Relaxed structures from a DFT study of the midpoint of the slip by 1/6[11-2] on (111) in a random fcc Au0.75Pd0.25 alloy

They can include metastable forms and reference structures, such as a clean host or a free molecule. Learned potentials proposed many of the starting structures, and made any amorphous part.

The alloy (54 Au and 18 Pd atoms), relaxed in r2SCAN with the slip held at 50% of its length:
72
Lattice="8.6319 -4.9836 0 0 9.9673 0 -0.7193 0.4153 14.1772" pbc="T T T"
Au 6.473 -3.721 1.317
Au 5.024 -1.232 1.327
Au 7.912 -1.213 1.309
Au 0.675 1.234 1.344
Au 3.601 1.229 1.33
Pd 6.49 1.258 1.315
Au 5.065 3.73 1.314
Pd 7.911 3.74 1.305
Au 2.153 3.755 1.295
Pd 0.71 6.249 1.324
Au 3.543 6.237 1.301
Au 2.095 8.715 1.349
Au 7.935 2.122 3.623
Au 5.022 -2.875 3.696
Pd 7.91 -2.882 3.681
Pd 3.594 -0.418 3.669
Au 6.478 -0.397 3.658
Au 2.13 2.036 3.674
Au 5.04 2.071 3.666
Au 0.731 4.587 3.671
Au 3.588 4.584 3.695
Au 6.512 4.604 3.658
Au 2.152 7.106 3.73
Pd 0.71 9.554 3.674
Au 6.488 -2.086 6.02
Au 2.16 0.345 5.976
Au 5.019 0.388 6.006
Au 7.95 0.442 6.015
Au 0.743 2.924 6.028
Au 3.583 2.932 6.04
Au 6.502 2.916 6.036
Pd 2.167 5.421 6.04
Au 7.94 5.376 6.007
Pd 0.719 7.881 6.016
Pd 3.588 7.874 6.034
Au 4.998 5.433 6.057
Au 2.142 8.68 8.331
Au 5.02 -1.287 8.356
Au 7.938 -1.27 8.39
Au 0.718 1.224 8.374
Au 6.503 1.249 8.391
Au 3.589 1.257 8.36
Pd 7.915 3.715 8.374
Pd 2.163 3.752 8.368
Au 5.039 3.755 8.394
Au 0.75 6.23 8.352
Pd 3.591 6.224 8.382
Au 6.492 6.183 8.41
Pd 7.915 -2.922 10.725
Au 3.587 -0.42 10.708
Au 6.501 -0.441 10.746
Au 2.135 2.08 10.703
Au 5.078 2.085 10.735
Pd 7.921 2.065 10.718
Pd 6.476 4.545 10.721
Au 0.722 4.571 10.717
Au 3.595 4.58 10.703
Au 5.074 7.036 10.725
Au 2.13 7.056 10.739
Au 0.647 9.512 10.711
Pd 6.468 -2.062 13.083
Au 2.13 0.39 13.072
Au 5.055 0.41 13.096
Au 7.951 0.461 13.094
Au 0.673 2.92 13.063
Au 3.586 2.905 13.079
Au 6.53 2.908 13.09
Pd 2.162 5.393 13.06
Au 5.048 5.396 13.065
Au 7.887 5.412 13.06
Pd 0.723 7.901 13.088
Au 3.586 7.867 13.07

The alloy (54 Au and 18 Pd atoms), relaxed in r2SCAN with the slip held at 50% of its length:
72
Lattice="8.6319 -4.9836 0 0 9.9673 0 0 -0.8306 14.1791" pbc="T T T"
Au 5.751 -1.652 1.237
Au 8.62 -1.609 1.224
Au 4.308 0.821 1.244
Pd 7.191 0.849 1.224
Au 5.781 3.304 1.229
Au 2.856 3.367 1.205
Pd 1.434 5.846 1.217
Au 4.283 5.822 1.241
Pd 0.001 8.295 1.228
Au 7.201 -4.155 1.251
Au 2.819 -1.688 1.265
Au 1.406 0.814 1.27
Pd 4.32 -1.661 3.646
Au 7.204 -1.651 3.649
Au 5.763 0.828 3.646
Au 7.221 3.365 3.63
Au 0.021 5.876 3.601
Pd 1.427 8.313 3.649
Pd 8.629 -4.145 3.681
Au 2.857 0.774 3.669
Au 1.452 3.328 3.659
Au 4.301 3.337 3.671
Au 2.865 5.878 3.694
Au 5.743 5.852 3.678
Au 7.207 -3.332 6.015
Au 2.879 -0.904 5.97
Au 5.738 -0.857 5.996
Au 1.462 1.679 6.023
Au 4.302 1.688 6.031
Au 7.22 1.669 6.024
Au 0.039 4.183 6.004
Pd 2.887 4.179 6.024
Au 5.717 4.187 6.044
Pd 1.439 6.635 6.004
Pd 4.308 6.627 6.018
Au 0.025 9.107 5.999
Au 5.74 -2.532 8.346
Au 4.307 0.011 8.349
Au 1.47 4.984 8.34
Au 2.861 7.434 8.32
Au 1.436 -0.022 8.363
Au 7.223 0.002 8.383
Au 0.026 2.468 8.384
Pd 2.883 2.508 8.357
Au 5.759 2.51 8.383
Au 7.211 4.938 8.402
Pd 4.311 4.978 8.369
Pd 0.001 7.45 8.365
Au 4.308 -1.664 10.698
Au 7.225 -1.689 10.74
Pd 0.002 0.81 10.72
Au 2.852 0.832 10.687
Au 5.794 0.839 10.721
Au 1.445 3.325 10.707
Au 4.313 3.338 10.69
Pd 7.191 3.301 10.716
Pd 0.009 5.801 10.711
Au 2.853 5.812 10.726
Au 5.792 5.795 10.718
Au 1.366 8.264 10.701
Au 1.399 1.667 13.043
Pd 2.873 4.163 13.048
Au 8.611 4.151 13.049
Pd 7.192 -3.32 13.067
Au 2.851 -0.853 13.055
Au 5.783 -0.839 13.074
Au 4.302 1.67 13.05
Au 7.252 1.662 13.056
Au 0.044 4.193 13.079
Au 5.751 4.16 13.05
Pd 1.442 6.648 13.063
Au 4.298 6.631 13.062

The alloy (54 Au and 18 Pd atoms), relaxed in r2SCAN with the slip held at 50% of its length:
72
Lattice="8.6319 -4.9836 0 0 9.9673 0 0.7193 0.4153 14.1833" pbc="T T T"
Au 5.741 -1.65 1.218
Au 8.616 -1.62 1.208
Au 1.399 0.815 1.246
Au 4.317 0.82 1.228
Pd 7.207 0.846 1.209
Au 2.86 3.349 1.193
Au 5.795 3.307 1.216
Pd 8.633 3.327 1.197
Pd 1.434 5.84 1.2
Au 4.276 5.809 1.214
Au 7.192 5.83 1.214
Au 2.813 8.293 1.247
Au 8.657 1.701 3.506
Pd 8.626 -3.296 3.566
Pd 4.305 -0.835 3.566
Au 7.17 -0.817 3.556
Au 2.838 1.632 3.57
Au 5.75 1.657 3.566
Au 1.433 4.172 3.552
Au 4.319 4.165 3.602
Au 7.253 4.191 3.568
Au 2.887 6.686 3.625
Au 5.749 6.676 3.603
Pd 1.447 9.144 3.582
Pd 5.009 -2.093 5.993
Au 7.913 -2.085 5.978
Au 0.722 0.389 5.968
Au 3.585 0.353 5.955
Au 6.459 0.392 5.992
Au 2.187 2.926 6.002
Au 5.032 2.927 6.023
Au 7.96 2.911 5.999
Au 0.77 5.426 5.98
Pd 3.615 5.414 6.02
Au 6.44 5.43 6.018
Pd 2.165 7.886 5.998
Au 3.583 -1.287 8.314
Au 6.458 -1.288 8.332
Au 5.024 1.256 8.346
Au 2.192 6.228 8.337
Au 7.929 -3.781 8.387
Au 2.15 1.223 8.353
Au 7.945 1.251 8.368
Au 0.74 3.716 8.366
Pd 3.602 3.748 8.353
Au 6.482 3.757 8.369
Pd 5.033 6.223 8.36
Pd 0.722 8.699 8.361
Au 6.511 -2.926 10.706
Au 2.087 -0.457 10.692
Au 5.029 -0.419 10.694
Au 7.943 -0.441 10.729
Pd 0.718 2.06 10.706
Au 3.57 2.075 10.682
Au 6.515 2.085 10.712
Pd 7.911 4.549 10.704
Au 2.163 4.57 10.698
Au 5.032 4.582 10.679
Pd 0.729 7.047 10.703
Au 3.574 7.055 10.721
Au 0.7 0.416 13.03
Au 2.117 2.914 13.034
Au 5.023 2.917 13.042
Au 7.972 2.908 13.047
Pd 3.59 5.403 13.045
Au 6.471 5.402 13.037
Au 5.015 -2.093 13.057
Pd 7.908 -2.072 13.058
Au 3.572 0.395 13.05
Au 6.504 0.409 13.07
Au 0.764 5.44 13.071
Pd 2.164 7.894 13.059

The alloy (54 Au and 18 Pd atoms), relaxed in r2SCAN with the slip held at 50% of its length:
72
Lattice="8.6319 -4.9836 0 0 9.9673 0 -0.7193 0.4153 14.1785" pbc="T T T"
Au 7.192 -4.135 1.205
Au 5.745 -1.647 1.212
Au 1.399 0.815 1.238
Au 4.317 0.82 1.217
Pd 7.206 0.846 1.202
Au 2.859 3.348 1.187
Au 5.792 3.309 1.203
Au -0.011 3.362 1.205
Pd 1.433 5.839 1.2
Au 4.274 5.812 1.206
Pd 0 8.307 1.186
Au 2.814 8.291 1.234
Pd 4.311 -0.833 3.546
Au 7.195 -0.81 3.543
Au 5.757 1.653 3.548
Au 7.234 4.189 3.54
Au 0.023 6.688 3.5
Pd 1.43 9.136 3.543
Au 5.744 -3.288 3.58
Au 2.847 1.623 3.555
Pd -0.003 1.688 3.558
Au 1.451 4.175 3.552
Au 4.309 4.168 3.58
Au 2.872 6.689 3.612
Au 7.198 -2.498 5.916
Au 2.884 -0.069 5.861
Au 5.739 -0.022 5.899
Au 1.45 2.508 5.92
Au 4.298 2.515 5.921
Au 7.222 2.496 5.919
Au 0.048 5.001 5.911
Pd 2.877 5.011 5.94
Au 5.726 5.012 5.942
Pd 1.446 7.465 5.898
Pd 4.307 7.464 5.923
Au 0.031 9.947 5.892
Au 5.032 -1.281 8.318
Au 0.703 1.223 8.343
Au 3.582 1.246 8.319
Pd 2.172 3.737 8.321
Pd 7.912 3.716 8.34
Au 0.758 6.227 8.321
Pd 3.599 6.223 8.323
Au 2.151 8.685 8.297
Au 7.944 -1.269 8.353
Au 6.504 1.251 8.352
Au 5.023 3.757 8.35
Au 6.478 6.197 8.377
Au 5.068 -2.923 10.698
Pd 7.91 -2.925 10.701
Au 3.592 -0.417 10.683
Au 6.507 -0.439 10.722
Au 2.131 2.075 10.671
Au 5.075 2.087 10.697
Pd 7.922 2.062 10.693
Pd 6.471 4.547 10.689
Au 0.728 4.567 10.685
Au 3.591 4.584 10.667
Au 2.138 7.054 10.705
Au 0.647 9.507 10.681
Au 2.132 0.394 13.037
Au 0.678 2.914 13.025
Au 3.584 2.917 13.029
Au 6.532 2.908 13.031
Pd 2.152 5.404 13.035
Au 5.032 5.403 13.022
Au 7.892 5.399 13.019
Pd 0.726 7.891 13.045
Au 3.577 7.875 13.044
Pd 6.47 -2.071 13.05
Au 5.065 0.41 13.057
Au 7.959 0.456 13.062

The alloy (54 Au and 18 Pd atoms), relaxed in r2SCAN with the slip held at 50% of its length:
72
Lattice="8.6319 -4.9836 0 0 9.9673 0 0 -0.8306 14.1799" pbc="T T T"
Au 7.195 -4.133 1.193
Au 2.814 -1.676 1.226
Au 5.745 -1.647 1.198
Au 8.621 -1.62 1.193
Au 1.4 0.814 1.23
Au 4.317 0.818 1.209
Pd 7.204 0.848 1.187
Au 2.858 3.346 1.181
Au 5.794 3.308 1.193
Pd 8.63 3.325 1.174
Pd 1.432 5.839 1.19
Au 4.275 5.81 1.196
Pd 8.63 -3.293 3.549
Pd 1.43 -0.83 3.54
Pd 4.311 -0.835 3.538
Au 7.194 -0.81 3.528
Au 2.849 1.62 3.549
Au 5.757 1.653 3.538
Au 1.448 4.176 3.542
Au 7.233 4.191 3.527
Au 0.022 6.69 3.486
Au 5.744 -3.288 3.565
Au 4.311 4.163 3.568
Au 2.872 6.689 3.598
Au 2.879 -0.074 5.85
Pd 4.312 -2.512 5.906
Au 7.208 -2.501 5.891
Au 0.03 -0.022 5.874
Au 5.737 -0.027 5.879
Au 1.458 2.512 5.899
Au 4.298 2.513 5.912
Au 7.222 2.501 5.899
Au 0.036 5.014 5.886
Pd 2.887 5.008 5.907
Au 5.717 5.016 5.926
Pd 1.441 7.465 5.88
Au 2.865 -1.711 8.209
Au 5.746 -1.705 8.235
Au 4.303 0.839 8.243
Pd 2.874 3.337 8.243
Au 1.473 5.809 8.233
Pd 0.01 8.288 8.239
Au 7.212 -4.207 8.281
Au 1.437 0.811 8.251
Au 7.218 0.854 8.275
Au 0.016 3.323 8.269
Au 5.755 3.33 8.268
Pd 4.318 5.792 8.273
Au 4.308 -1.682 10.655
Au 7.225 -1.688 10.703
Pd 0.01 0.807 10.677
Au 2.86 0.816 10.67
Au 5.787 0.843 10.68
Au 1.449 3.318 10.675
Au 4.309 3.349 10.656
Pd 7.184 3.318 10.655
Pd 0.007 5.8 10.674
Au 2.845 5.804 10.69
Au 5.795 5.807 10.684
Au 1.371 8.272 10.655
Pd 7.193 -3.317 13.043
Au 2.855 -0.855 13.029
Au 5.782 -0.838 13.042
Au 1.398 1.666 13.019
Au 4.305 1.674 13.024
Au 7.25 1.667 13.015
Pd 2.868 4.156 13.033
Au 5.754 4.159 13.015
Au 8.613 4.152 13.004
Pd 1.443 6.647 13.041
Au 4.294 6.626 13.033
Au 0.043 4.196 13.051

The alloy (54 Au and 18 Pd atoms), relaxed in r2SCAN with the slip held at 50% of its length:
72
Lattice="8.6319 -4.9836 0 0 9.9673 0 0.7193 0.4153 14.183" pbc="T T T"
Au 5.744 -1.645 1.183
Au 8.621 -1.623 1.179
Au 1.398 0.811 1.222
Au 4.321 0.822 1.197
Pd 7.208 0.846 1.182
Au 2.861 3.347 1.167
Au 5.796 3.313 1.181
Pd 8.628 3.32 1.171
Pd 1.43 5.836 1.183
Au 4.274 5.814 1.179
Au 7.192 5.835 1.183
Au 2.811 8.29 1.209
Pd 8.63 -3.294 3.541
Pd 4.31 -0.835 3.523
Au 7.193 -0.811 3.516
Au 2.851 1.622 3.536
Au 5.758 1.655 3.528
Au 8.654 1.705 3.482
Au 1.449 4.173 3.529
Au 7.233 4.193 3.521
Pd 1.43 9.137 3.53
Au 4.312 4.165 3.556
Au 2.87 6.688 3.586
Au 5.743 6.68 3.554
Au 2.878 -0.071 5.836
Au 7.207 -2.5 5.881
Au 5.736 -0.027 5.865
Au 8.669 0.026 5.874
Au 1.462 2.511 5.89
Au 4.303 2.515 5.903
Au 7.221 2.501 5.895
Pd 2.886 5.005 5.897
Au 5.72 5.018 5.918
Au 8.66 4.962 5.866
Pd 1.439 7.465 5.874
Pd 4.307 7.458 5.889
Au 5.736 -1.699 8.214
Au 1.435 0.81 8.235
Au 4.305 0.839 8.223
Au 7.224 0.837 8.25
Pd 2.884 3.337 8.227
Pd 8.636 3.3 8.228
Au 1.473 5.812 8.215
Pd 4.309 5.806 8.237
Au 2.859 8.262 8.191
Au 8.657 -1.683 8.253
Au 5.76 3.339 8.257
Au 7.214 5.769 8.272
Pd 8.635 -3.332 10.601
Au 7.217 -0.854 10.61
Au 4.286 -0.837 10.581
Pd 8.646 1.644 10.585
Au 2.857 1.666 10.568
Au 5.799 1.666 10.602
Pd 7.2 4.129 10.596
Au 1.434 4.151 10.591
Au 4.324 4.17 10.574
Au 2.868 6.64 10.62
Au 5.78 6.624 10.58
Au 1.366 9.097 10.583
Au 5.007 -2.087 13.009
Pd 7.907 -2.078 13.018
Au 0.697 0.403 13.001
Au 3.58 0.404 13.021
Au 6.52 0.412 13.028
Au 2.125 2.903 13.006
Au 5.033 2.932 13.005
Au 7.952 2.899 12.997
Au 0.765 5.434 13.029
Pd 3.584 5.405 13.015
Au 6.473 5.41 12.986
Pd 2.155 7.897 13.021
